Relaxed structures from a DFT study of interstitial H in amorphous In-Ga-Zn oxide (In:Ga:Zn = 3:2:1)

They can include metastable forms and reference structures, such as a clean host or a free molecule. Learned potentials proposed many of the starting structures, and made any amorphous part.

A periodic cell (Ga24HIn36O102Zn12, charge +1), relaxed in r2SCAN:
175
Lattice="13.0886 0 0 0 13.0886 0 0 0 13.0886" pbc="T T T"
O 2.844 0.659 0.046
O 8.331 9.925 0.043
O 5.152 2.939 0.124
O 3.019 10.814 0.211
Ga 7.6 8.249 0.342
O 10.607 0.437 0.434
O 3.713 5.364 0.377
In 12.565 7.342 0.523
O 3.219 8.132 0.601
O 0.115 1.262 0.798
O 10.79 8.443 0.917
O 11.602 5.394 1.068
In 7.138 11.516 1.088
O 8.005 4.719 1.167
O 0.485 9.183 1.218
O 5.462 10.308 1.159
Ga 1.844 1.534 1.322
Ga 8.398 2.846 1.342
O 10.204 3.114 1.376
Zn 4.641 6.857 1.352
O 5.666 0.104 1.469
In 3.729 12.265 1.526
Zn 11.651 1.93 1.746
In 4.21 3.824 1.746
In 0.681 4.742 1.76
O 10.982 11.06 1.785
O 2.143 3.278 1.867
O 7.803 7.551 2.09
Zn 2.126 8.354 2.215
H 10.362 10.569 2.346
Zn 10.097 12.825 2.262
O 5.442 5.425 2.445
Ga 7.213 5.802 2.488
O 0.781 6.7 2.465
O 8.452 11.875 2.624
O 2.64 0.6 2.683
In 9.797 8.04 2.743
In 10.555 4.498 2.846
In 12.716 10.131 2.842
O 7.761 2.217 2.928
Zn 4.974 9.604 2.942
O 12.481 3.596 2.991
Zn 6.039 1.294 3.055
O 4.023 7.925 3.157
O 11.387 0.744 3.262
O 3.788 11.133 3.318
O 4.638 2.677 3.559
O 10.301 6.3 3.685
O 0.573 11.762 3.706
O 1.253 9.076 3.848
O 11.072 9.342 3.828
O 6.355 10.398 4.117
Ga 12.86 0.23 4.153
O 7.417 5.284 4.241
Ga 7.769 12.01 4.361
O 6.133 12.984 4.383
In 3.018 1.525 4.534
In 0.725 7.036 4.525
O 0.858 1.686 4.647
Ga 0.105 3.393 4.654
O 9.769 3.616 4.662
In 2.223 10.783 4.749
Ga 8.507 2.213 4.767
Ga 3.982 7.182 4.85
O 8.765 8.223 4.768
O 8.938 0.363 4.859
In 5.743 4.111 4.859
O 1.129 4.902 4.867
O 3.971 5.281 4.895
Ga 4.929 11.656 4.953
In 8.926 6.157 5.358
O 3.296 12.727 5.436
O 6.791 2.417 5.497
In 6.971 8.993 5.482
O 5.57 7.422 5.716
In 10.216 9.554 5.692
O 8.49 10.883 5.729
O 2.408 7.369 5.816
O 4.066 10.167 5.794
O 12.304 0.027 5.942
Ga 2.627 4.642 5.964
O 12.288 3.229 6.238
O 12.722 7.565 6.166
O 2.725 2.803 6.264
In 10.263 0.139 6.459
O 1.06 10.486 6.522
Zn 5.999 1.003 6.556
Ga 10.524 3.662 6.602
O 10.428 5.502 6.592
O 9.422 2.183 6.719
O 5.943 12.132 6.843
O 11.111 11.001 6.862
O 5.788 4.581 6.999
O 7.846 6.787 7.115
Ga 12.866 11.65 7.148
In 0.197 1.62 7.153
Ga 6.068 6.395 7.205
Ga 11.481 6.835 7.337
In 1.257 8.562 7.253
O 10.284 8.285 7.444
Zn 3.049 12.575 7.375
O 6.742 9.439 7.516
Zn 4.977 10.287 7.494
O 2.449 5.06 7.748
O 4.199 1.04 7.804
In 7.758 11.382 7.753
O 1.156 12.915 7.778
O 9.148 12.925 8.196
O 11.613 1.083 8.337
O 6.651 1.7 8.414
Ga 6.149 3.542 8.526
In 2.984 2.603 8.601
Zn 0.649 4.8 8.551
In 8.257 8.212 8.615
In 8.732 1.979 8.731
O 12.256 5.943 8.715
O 3.878 11.291 8.747
O 0.811 2.891 8.768
O 10.468 3.673 8.756
O 5.355 6.94 8.783
O 2.717 8.462 8.777
O 12.868 8.632 8.779
In 11.116 9.723 8.927
In 3.321 6.42 9.047
O 9.07 10.187 9.015
O 12.322 11.492 9.066
O 7.833 3.939 9.172
In 5.304 0.026 9.287
O 4.591 3.72 9.495
O 6.774 11.747 9.592
Ga 9.35 4.846 9.659
O 9.39 6.681 9.69
In 10.698 12.717 9.732
Ga 3.188 9.944 9.861
In 0.93 12.574 9.922
O 2.443 0.892 9.977
In 11.762 2.44 9.972
O 1.479 5.785 10.232
In 12.986 7.216 10.273
O 9.8 1.429 10.483
O 7.437 8.666 10.547
O 1.748 10.8 10.621
In 5.794 7.446 10.899
O 12.49 0.563 10.971
O 3.994 6.341 11.006
O 10.784 9.031 11.018
In 7.951 10.746 10.971
O 4.935 0.972 11.095
O 4.37 9.261 11.118
Ga 9.933 7.434 11.306
O 9.845 11.707 11.385
Ga 3.191 1.454 11.541
O 2.757 3.252 11.499
O 12.339 3.633 11.549
Zn 1.111 4.182 11.49
O 6.492 5.398 11.517
O 9.537 4.549 11.583
In 4.634 4.339 11.669
O 11.538 6.53 11.719
O 0.844 8.128 11.925
Zn 9.141 0.574 12.197
In 2.45 6.711 12.325
Ga 11.213 4.785 12.437
O 7.392 12.472 12.352
Ga 8.018 5.227 12.45
O 8.668 6.997 12.564
In 1.188 10.164 12.55
O 12.561 11.361 12.639
Ga 12.265 0.091 12.763
In 6.13 1.136 12.751
In 10.667 10.283 12.802
O 7.978 2.043 12.884
O 0.843 5.551 12.962
Ga 4.354 9.484 12.974
O 5.825 7.912 13.063

A periodic cell (Ga24HIn36O102Zn12, charge +1), relaxed in HSE06:
175
Lattice="13.0886 0 0 0 13.0886 0 0 0 13.0886" pbc="T T T"
O 8.323 9.924 0.037
O 2.838 0.669 0.052
O 5.155 2.949 0.105
O 2.992 10.813 0.237
Ga 7.596 8.253 0.346
O 3.711 5.369 0.359
O 10.598 0.415 0.454
In 12.569 7.348 0.517
O 3.213 8.133 0.591
O 0.11 1.236 0.821
O 10.788 8.429 0.913
O 11.613 5.404 1.073
O 5.458 10.309 1.149
In 7.122 11.517 1.073
O 8.009 4.718 1.167
O 0.47 9.175 1.224
Ga 1.84 1.545 1.323
Ga 8.406 2.852 1.342
Zn 4.648 6.865 1.33
O 5.644 0.1 1.444
O 10.211 3.11 1.405
In 3.708 12.279 1.527
In 4.223 3.836 1.723
Zn 11.643 1.903 1.767
O 2.151 3.293 1.839
In 0.699 4.756 1.762
O 10.979 11.03 1.798
O 7.815 7.544 2.084
Zn 2.125 8.354 2.213
Zn 10.099 12.79 2.283
O 5.456 5.434 2.399
H 10.374 10.528 2.357
Ga 7.222 5.796 2.495
O 0.796 6.693 2.488
O 8.429 11.854 2.607
O 2.64 0.619 2.684
In 9.801 8.025 2.735
In 10.587 4.495 2.849
O 7.75 2.215 2.913
Zn 4.97 9.634 2.941
In 12.717 10.126 2.857
Zn 6.026 1.292 3.031
O 12.511 3.622 3.01
O 4.038 7.944 3.15
O 11.403 0.715 3.28
O 3.776 11.152 3.32
O 4.65 2.696 3.532
O 10.223 6.273 3.668
O 1.25 9.089 3.841
O 11.066 9.32 3.821
O 0.546 11.754 3.758
O 6.352 10.401 4.133
Ga 12.873 0.244 4.196
O 7.401 5.279 4.252
Ga 7.739 11.988 4.339
O 6.119 12.979 4.356
In 3.041 1.534 4.531
In 0.776 7.033 4.535
O 9.771 3.567 4.626
O 0.89 1.692 4.672
Ga 8.485 2.189 4.727
Ga 0.154 3.397 4.666
O 8.916 0.349 4.823
Ga 4.01 7.214 4.843
O 8.757 8.23 4.774
In 2.219 10.78 4.755
In 5.739 4.096 4.878
O 1.18 4.897 4.879
O 4.02 5.324 4.892
Ga 4.913 11.677 4.954
In 8.892 6.181 5.366
O 3.294 12.744 5.441
O 6.795 2.411 5.497
In 6.978 9.01 5.488
O 5.583 7.454 5.733
In 10.214 9.546 5.683
O 8.508 10.897 5.72
O 2.434 7.443 5.786
O 4.056 10.2 5.797
O 12.278 0.074 5.984
Ga 2.691 4.659 5.96
O 2.92 2.844 6.224
O 12.293 3.231 6.223
O 12.755 7.52 6.168
In 10.221 0.071 6.399
Ga 10.514 3.639 6.474
O 1.055 10.486 6.529
Zn 6.011 1 6.58
O 10.404 5.476 6.565
O 9.461 2.15 6.709
O 11.117 11.013 6.801
O 5.976 12.126 6.823
O 5.816 4.591 7.006
O 7.844 6.8 7.13
Ga 12.859 11.652 7.146
In 0.125 1.628 7.23
Ga 6.067 6.408 7.212
Ga 11.483 6.8 7.311
In 1.25 8.564 7.253
O 10.314 8.273 7.424
Zn 3.032 12.563 7.384
O 6.761 9.451 7.509
Zn 4.989 10.307 7.487
O 2.453 5.194 7.693
In 7.772 11.378 7.748
O 4.22 0.992 7.832
O 1.132 12.913 7.791
O 9.171 12.918 8.168
O 6.67 1.702 8.413
O 11.632 1.115 8.462
Ga 6.154 3.541 8.53
Zn 0.688 4.814 8.511
In 3.029 2.556 8.576
In 8.257 8.218 8.619
In 8.751 1.994 8.703
O 0.951 2.92 8.657
O 12.271 5.937 8.695
O 10.435 3.655 8.822
O 5.351 6.949 8.788
O 2.7 8.486 8.78
O 12.876 8.628 8.794
O 3.891 11.289 8.759
In 11.124 9.695 8.933
In 3.318 6.465 9.045
O 9.089 10.173 8.993
O 12.286 11.486 9.051
O 7.82 3.932 9.194
In 5.323 0.009 9.31
O 4.59 3.687 9.487
O 6.801 11.748 9.582
Ga 9.328 4.848 9.676
O 9.374 6.682 9.696
In 10.672 12.699 9.731
Ga 3.168 9.963 9.869
In 0.893 12.586 9.928
O 2.414 0.887 9.992
In 11.631 2.425 10.092
O 1.478 5.785 10.229
In 12.992 7.198 10.264
O 9.739 1.386 10.49
O 7.41 8.681 10.524
O 1.732 10.825 10.634
In 5.784 7.453 10.903
O 12.461 0.537 11.013
O 3.984 6.35 10.995
O 10.763 9.029 11.018
In 7.949 10.736 10.969
O 4.923 0.943 11.103
O 4.346 9.275 11.126
Ga 9.932 7.428 11.305
O 9.835 11.683 11.382
Ga 3.18 1.449 11.54
O 2.761 3.248 11.518
Zn 1.118 4.19 11.486
O 6.476 5.408 11.527
O 12.336 3.636 11.574
O 9.533 4.57 11.607
In 4.621 4.344 11.659
O 11.542 6.537 11.712
O 0.838 8.126 11.921
Zn 9.121 0.539 12.219
In 2.45 6.716 12.322
O 7.372 12.46 12.346
Ga 11.217 4.808 12.445
Ga 8.004 5.242 12.458
O 8.653 7.009 12.55
In 1.176 10.157 12.554
In 6.119 1.141 12.746
O 12.546 11.333 12.663
Ga 12.256 0.06 12.796
In 10.657 10.266 12.804
O 7.969 2.014 12.913
O 0.845 5.566 12.97
Ga 4.335 9.496 12.976
O 5.828 7.925 13.051

A periodic cell (Ga24HIn36O102Zn12, charge -1), relaxed in r2SCAN:
175
Lattice="13.0886 0 0 0 13.0886 0 0 0 13.0886" pbc="T T T"
O 2.753 0.625 0.074
O 5.036 2.895 0.084
O 3.048 10.809 0.132
O 10.634 0.416 0.256
Ga 7.597 8.314 0.346
O 3.74 5.352 0.394
O 3.285 8.137 0.618
O 10.698 8.563 0.808
O 0.042 1.206 0.899
In 12.501 7.423 0.875
O 11.606 5.421 1.047
O 8.022 4.748 1.15
In 7.156 11.559 1.068
O 5.442 10.372 1.158
O 0.507 9.272 1.306
H 10.866 11.142 1.331
Ga 1.77 1.464 1.419
Ga 8.374 2.893 1.378
Zn 4.736 6.848 1.358
O 5.677 0.137 1.466
O 10.185 3.032 1.51
In 3.773 12.211 1.472
Zn 11.311 1.537 1.739
In 0.73 4.674 1.708
In 4.263 3.845 1.774
O 2.203 3.216 1.861
O 7.711 7.775 2.114
Zn 2.227 8.354 2.247
O 1.153 6.616 2.316
O 5.608 5.42 2.361
O 2.727 0.499 2.646
Ga 7.439 5.905 2.578
Zn 10.247 11.91 2.638
In 9.839 8.188 2.749
O 8.339 11.818 2.7
In 10.604 4.541 2.824
Zn 5.026 9.576 2.93
O 7.675 2.295 2.961
Zn 6.003 1.292 3.073
O 12.51 3.829 3.086
In 12.666 9.827 3.075
O 9.417 6.141 3.206
O 11.924 7.737 3.159
O 4.086 7.905 3.186
O 11.226 0.339 3.252
O 3.772 11.094 3.305
O 4.601 2.673 3.589
O 10.673 10.15 3.679
O 0.504 11.626 3.696
O 1.378 9.013 3.925
O 0.762 1.662 4.018
Ga 12.825 0.14 4.062
O 6.291 10.393 4.197
In 2.892 1.54 4.431
O 7.197 5.45 4.398
In 0.526 7.037 4.37
Ga 7.714 12.038 4.421
O 6.069 13.001 4.461
Ga 0.242 3.353 4.662
O 9.72 3.706 4.661
Ga 8.483 2.266 4.769
O 8.882 8.258 4.805
In 2.178 10.818 4.752
In 5.679 4.137 4.866
O 3.883 5.249 4.889
Ga 3.916 7.169 4.872
Ga 4.831 11.658 4.866
O 8.853 0.406 4.951
O 0.95 5.051 4.966
In 8.876 6.146 5.331
O 3.242 12.798 5.427
O 6.777 2.488 5.518
In 7.001 8.974 5.518
In 10.184 9.714 5.689
O 5.472 7.506 5.782
O 3.996 10.271 5.844
O 8.384 10.901 5.785
O 12.443 0.161 5.907
O 2.08 2.845 5.936
O 2.355 7.237 5.877
Ga 2.47 4.762 5.971
O 12.682 7.738 6.115
O 12.272 3.144 6.164
In 10.341 0.263 6.441
O 10.524 5.601 6.422
Zn 6.019 1.073 6.527
Ga 10.564 3.733 6.548
O 1.017 10.516 6.521
O 9.425 2.273 6.698
O 11.09 11.208 6.765
O 5.756 4.631 7.009
O 7.815 6.898 7.077
Ga 12.871 11.736 7.126
O 5.882 12.313 7.059
In 0.295 1.7 7.203
Ga 6.041 6.442 7.202
In 1.253 8.572 7.211
Ga 11.497 6.949 7.284
O 10.295 8.395 7.436
Zn 3.042 12.707 7.38
O 6.702 9.51 7.534
Zn 4.957 10.365 7.5
O 2.52 4.892 7.816
In 7.737 11.463 7.793
O 1.152 12.943 7.832
O 4.04 1.274 7.857
O 9.136 13.009 8.152
O 11.606 1.117 8.267
O 6.613 1.782 8.414
Ga 6.153 3.623 8.532
Zn 0.628 4.857 8.539
In 8.259 8.277 8.614
In 8.708 2.038 8.683
O 10.502 3.778 8.692
O 12.274 6.041 8.651
O 2.735 8.47 8.736
O 5.341 6.93 8.807
O 12.9 8.682 8.807
O 3.836 11.354 8.751
O 0.75 2.951 8.878
In 2.943 2.705 9.007
In 11.124 9.746 8.967
O 9.071 10.244 8.983
O 12.284 11.518 9.027
O 7.864 4.014 9.12
In 3.303 6.421 9.069
In 5.277 0.082 9.21
O 4.673 3.845 9.576
O 6.766 11.822 9.64
Ga 9.38 4.907 9.655
O 9.399 6.745 9.684
In 10.672 12.774 9.684
Ga 3.188 9.95 9.838
In 11.741 2.478 9.917
In 0.906 12.503 9.958
O 2.404 0.82 10.079
O 1.46 5.807 10.18
In 13 7.271 10.316
O 9.781 1.507 10.427
O 7.417 8.699 10.513
O 1.713 10.716 10.608
O 12.492 0.61 10.893
In 5.783 7.467 10.889
O 10.768 9.079 10.993
In 7.93 10.778 10.965
O 4.928 0.961 11.082
O 3.946 6.385 11.051
O 4.401 9.294 11.074
O 2.769 3.208 11.271
Ga 9.944 7.478 11.333
O 9.822 11.738 11.29
Zn 1.103 4.143 11.41
O 12.316 3.646 11.498
O 6.505 5.436 11.527
Ga 3.199 1.394 11.616
O 9.563 4.61 11.568
In 4.652 4.39 11.693
O 11.544 6.586 11.701
O 0.831 8.094 12.038
Zn 9.14 0.659 12.173
Ga 11.281 4.866 12.389
In 2.408 6.69 12.437
O 7.422 12.558 12.361
Ga 8.038 5.262 12.46
O 12.617 11.4 12.485
O 8.647 7.047 12.56
In 1.186 10.139 12.585
Ga 12.307 0.129 12.688
In 6.148 1.171 12.729
In 10.671 10.383 12.734
O 7.963 2.135 12.884
O 0.864 5.379 12.883
Ga 4.387 9.474 12.942
O 5.824 7.97 13.025
O 8.254 9.998 13.045

A periodic cell (Ga24HIn36O102Zn12, charge -1), relaxed in HSE06:
175
Lattice="13.0886 0 0 0 13.0886 0 0 0 13.0886" pbc="T T T"
O 2.772 0.628 0.09
O 5.054 2.902 0.075
O 10.633 0.406 0.243
O 3.022 10.795 0.158
Ga 7.6 8.309 0.347
O 3.754 5.347 0.391
O 3.287 8.126 0.618
O 10.698 8.553 0.822
O 0.047 1.182 0.884
In 12.498 7.43 0.925
O 11.62 5.431 1.038
O 8.041 4.747 1.15
In 7.14 11.557 1.062
O 5.429 10.379 1.152
O 0.49 9.277 1.305
H 10.838 11.127 1.318
Ga 1.767 1.467 1.414
Ga 8.396 2.895 1.368
Zn 4.747 6.843 1.355
O 5.66 0.134 1.458
O 10.202 3.032 1.526
In 3.757 12.216 1.468
Zn 11.309 1.513 1.724
In 0.758 4.685 1.714
O 2.214 3.217 1.849
In 4.279 3.842 1.76
O 7.746 7.748 2.104
Zn 2.227 8.36 2.241
O 1.142 6.63 2.308
O 5.625 5.413 2.355
O 2.719 0.503 2.642
Ga 7.454 5.891 2.578
O 8.309 11.809 2.698
Zn 10.221 11.89 2.651
In 10.637 4.541 2.823
In 9.853 8.173 2.756
O 7.687 2.272 2.934
Zn 5.013 9.6 2.931
Zn 5.999 1.295 3.067
O 12.55 3.877 3.107
In 12.665 9.839 3.076
O 11.226 0.315 3.238
O 9.453 6.133 3.239
O 11.938 7.75 3.172
O 4.096 7.919 3.186
O 3.751 11.111 3.305
O 4.606 2.689 3.581
O 10.671 10.127 3.681
O 0.482 11.626 3.74
O 1.373 9.034 3.909
O 0.751 1.662 4.012
Ga 12.811 0.15 4.075
O 6.274 10.406 4.208
In 2.885 1.548 4.41
O 7.232 5.419 4.392
In 0.547 7.061 4.375
Ga 7.693 12.031 4.42
O 6.059 13.007 4.47
O 9.769 3.637 4.623
Ga 8.488 2.251 4.722
Ga 0.299 3.371 4.676
O 8.855 8.276 4.808
In 2.166 10.818 4.764
Ga 4.801 11.683 4.848
O 8.839 0.398 4.948
In 5.689 4.145 4.87
O 3.92 5.279 4.909
Ga 3.932 7.194 4.875
O 0.98 5.09 4.957
In 8.857 6.194 5.344
O 3.236 12.826 5.428
O 6.796 2.497 5.487
In 6.987 9.003 5.526
In 10.162 9.724 5.69
O 5.495 7.514 5.78
O 3.987 10.313 5.846
O 8.37 10.906 5.788
O 12.417 0.194 5.919
O 2.092 2.889 5.86
O 2.369 7.302 5.854
Ga 2.494 4.784 5.959
O 12.706 7.707 6.129
O 12.311 3.18 6.175
In 10.317 0.25 6.433
O 10.49 5.585 6.414
Zn 6.09 1.07 6.515
Ga 10.57 3.716 6.459
O 1 10.512 6.525
O 9.45 2.265 6.697
O 11.081 11.235 6.704
O 5.785 4.636 7.013
O 7.809 6.908 7.097
Ga 12.852 11.738 7.111
O 5.91 12.334 7.094
In 0.247 1.699 7.237
Ga 6.037 6.45 7.212
In 1.242 8.575 7.223
Ga 11.495 6.925 7.268
O 10.318 8.394 7.416
Zn 3.034 12.727 7.39
O 6.703 9.523 7.531
Zn 4.963 10.4 7.497
O 2.523 4.953 7.79
In 7.747 11.458 7.808
O 1.129 12.944 7.828
O 4.029 1.268 7.913
O 9.138 13.008 8.146
O 11.597 1.125 8.304
O 6.636 1.79 8.398
Ga 6.155 3.622 8.537
Zn 0.642 4.853 8.515
O 12.283 6.039 8.635
In 8.251 8.279 8.622
In 8.731 2.061 8.673
O 10.486 3.761 8.735
O 2.716 8.475 8.744
O 5.324 6.927 8.812
O 12.904 8.675 8.835
O 3.838 11.354 8.761
O 0.794 2.948 8.857
In 11.126 9.714 8.987
O 9.083 10.223 8.965
O 12.249 11.506 9.001
In 2.943 2.673 9.053
O 7.857 4.007 9.146
In 3.29 6.439 9.075
In 5.308 0.086 9.206
O 4.674 3.821 9.581
O 6.783 11.82 9.648
Ga 9.373 4.904 9.667
O 9.385 6.743 9.682
In 10.653 12.762 9.681
Ga 3.176 9.958 9.842
In 0.879 12.491 9.943
In 11.701 2.465 9.953
O 2.362 0.804 10.11
O 1.46 5.792 10.174
In 13.018 7.248 10.313
O 9.761 1.484 10.422
O 7.383 8.709 10.493
O 1.704 10.728 10.614
O 12.471 0.579 10.891
In 5.767 7.469 10.896
O 10.741 9.073 11.001
In 7.925 10.767 10.971
O 4.929 0.933 11.085
O 3.936 6.38 11.051
O 4.378 9.293 11.085
O 2.781 3.183 11.28
Ga 9.951 7.459 11.325
O 9.813 11.712 11.278
Zn 1.112 4.131 11.405
O 12.316 3.636 11.5
O 6.495 5.447 11.546
Ga 3.202 1.364 11.618
O 9.566 4.628 11.583
In 4.652 4.388 11.689
O 11.551 6.576 11.671
O 0.845 8.082 12.034
Zn 9.128 0.647 12.173
Ga 11.298 4.874 12.384
In 2.411 6.683 12.447
O 7.412 12.553 12.371
Ga 8.036 5.274 12.464
O 8.641 7.055 12.542
O 12.603 11.373 12.496
In 1.174 10.124 12.579
Ga 12.302 0.101 12.685
In 6.144 1.169 12.731
In 10.661 10.367 12.732
O 7.957 2.12 12.895
O 0.893 5.352 12.887
Ga 4.371 9.475 12.947
O 5.829 7.978 13.027
O 8.235 9.996 13.044

A periodic cell (Ga24In36O102Zn12), relaxed in r2SCAN:
174
Lattice="13.0886 0 0 0 13.0886 0 0 0 13.0886" pbc="T T T"
O 2.776 0.64 0.06
O 5.086 2.919 0.076
O 3.066 10.82 0.175
Ga 7.612 8.328 0.324
O 10.599 0.169 0.377
O 3.729 5.353 0.381
O 3.297 8.132 0.612
O 0.043 1.197 0.863
In 12.514 7.465 0.887
O 10.79 8.809 0.911
O 11.581 5.494 1.036
In 7.164 11.554 1.042
O 8.051 4.735 1.131
O 5.478 10.341 1.182
Ga 8.396 2.875 1.323
Zn 4.742 6.852 1.334
O 5.691 0.13 1.446
Ga 1.782 1.471 1.384
O 10.218 3.031 1.386
O 0.583 9.251 1.355
In 3.779 12.223 1.524
Zn 11.329 1.548 1.682
In 0.762 4.688 1.697
O 2.211 3.217 1.84
In 4.279 3.852 1.757
O 7.742 7.78 2.088
O 5.627 5.436 2.323
O 1.139 6.612 2.35
Zn 2.255 8.34 2.273
Ga 7.45 5.903 2.555
O 2.686 0.517 2.663
In 10.572 4.532 2.748
In 9.832 8.219 2.747
O 8.353 11.678 2.689
O 7.74 2.241 2.911
O 12.48 3.799 2.996
Zn 5.034 9.584 2.972
Zn 6.036 1.289 3.057
In 12.697 9.838 3.093
Zn 10.12 12.177 3.102
O 11.368 0.446 3.243
O 9.426 6.144 3.183
O 11.905 7.781 3.185
O 4.088 7.898 3.195
O 3.821 11.11 3.347
O 4.631 2.673 3.567
O 10.72 10.306 3.658
O 0.565 11.639 3.683
O 1.382 9.001 3.959
Ga 12.936 0.157 4.085
O 0.821 1.717 4.163
O 6.309 10.348 4.264
O 7.216 5.426 4.374
In 0.546 7.013 4.391
Ga 7.653 11.919 4.402
O 6.097 12.965 4.378
In 2.947 1.557 4.464
Ga 0.123 3.382 4.601
O 9.755 3.651 4.608
Ga 8.522 2.195 4.72
O 8.977 0.297 4.804
O 8.928 8.268 4.767
In 2.219 10.801 4.754
In 5.716 4.1 4.873
O 1.003 4.966 4.932
O 3.906 5.205 4.919
Ga 3.908 7.128 4.869
Ga 4.874 11.671 4.99
In 8.896 6.141 5.296
O 3.269 12.8 5.437
O 6.805 2.406 5.465
In 7.02 8.898 5.551
In 10.221 9.707 5.659
O 5.455 7.471 5.785
O 8.425 10.875 5.784
O 12.454 0.128 5.908
O 2.344 7.21 5.869
O 3.982 10.244 5.877
Ga 2.498 4.67 5.993
O 2.277 2.762 6.145
O 12.686 7.679 6.124
O 12.269 3.141 6.157
In 10.364 0.229 6.435
O 10.502 5.562 6.425
Ga 10.545 3.693 6.522
O 1.03 10.507 6.513
Zn 5.992 1.069 6.565
O 9.423 2.21 6.649
O 11.123 11.156 6.802
O 5.874 12.236 6.894
O 5.824 4.588 7.005
O 7.798 6.951 6.998
Ga 12.906 11.728 7.133
In 0.339 1.71 7.169
Ga 6.043 6.407 7.193
In 1.265 8.564 7.194
Ga 11.484 6.911 7.288
O 10.29 8.369 7.404
Zn 3.064 12.691 7.377
O 6.695 9.496 7.544
Zn 4.933 10.296 7.536
In 7.726 11.453 7.745
O 2.512 4.914 7.836
O 1.18 12.948 7.821
O 4.114 1.229 7.855
O 9.153 12.988 8.132
O 11.649 1.104 8.266
O 6.648 1.737 8.409
Ga 6.176 3.58 8.54
Zn 0.621 4.873 8.568
In 8.257 8.278 8.59
In 8.741 2.01 8.68
O 10.487 3.718 8.667
O 12.234 6.026 8.685
O 2.748 8.505 8.736
O 5.352 6.913 8.796
O 12.908 8.682 8.78
O 3.846 11.359 8.77
In 2.955 2.719 8.916
O 0.743 2.958 8.874
In 11.128 9.755 8.882
O 9.064 10.244 8.954
O 12.321 11.513 9.037
O 7.875 3.966 9.139
In 3.297 6.455 9.063
In 5.255 0.077 9.254
O 4.688 3.808 9.562
Ga 9.39 4.867 9.64
O 9.361 6.706 9.628
O 6.75 11.821 9.573
In 10.702 12.763 9.657
In 11.774 2.462 9.916
Ga 3.176 9.971 9.868
In 0.939 12.534 9.938
O 2.426 0.859 10.043
O 1.455 5.853 10.19
In 12.985 7.307 10.316
O 9.82 1.474 10.439
O 7.437 8.69 10.508
O 1.712 10.755 10.661
O 12.494 0.545 10.948
In 5.784 7.474 10.878
O 10.76 9.049 10.908
In 7.901 10.779 10.917
O 3.953 6.391 11.039
O 4.923 0.972 11.094
O 4.404 9.312 11.089
Ga 9.921 7.452 11.245
O 9.809 11.739 11.248
O 2.775 3.239 11.263
Zn 1.111 4.161 11.406
O 12.321 3.662 11.486
O 6.52 5.455 11.524
Ga 3.194 1.433 11.599
O 9.578 4.627 11.553
In 4.661 4.397 11.677
O 11.53 6.62 11.697
O 0.813 8.114 12.056
Zn 9.173 0.586 12.183
O 7.397 12.518 12.314
Ga 11.296 4.894 12.379
Ga 8.057 5.287 12.449
In 2.406 6.7 12.417
O 8.705 7.067 12.571
In 1.202 10.141 12.633
In 10.621 10.353 12.612
Ga 12.289 0.052 12.733
In 6.153 1.165 12.721
O 12.539 11.305 12.686
O 8.001 2.063 12.857
O 0.845 5.402 12.878
O 5.847 7.978 13.006
Ga 4.401 9.483 12.962
O 8.309 10.003 13.012
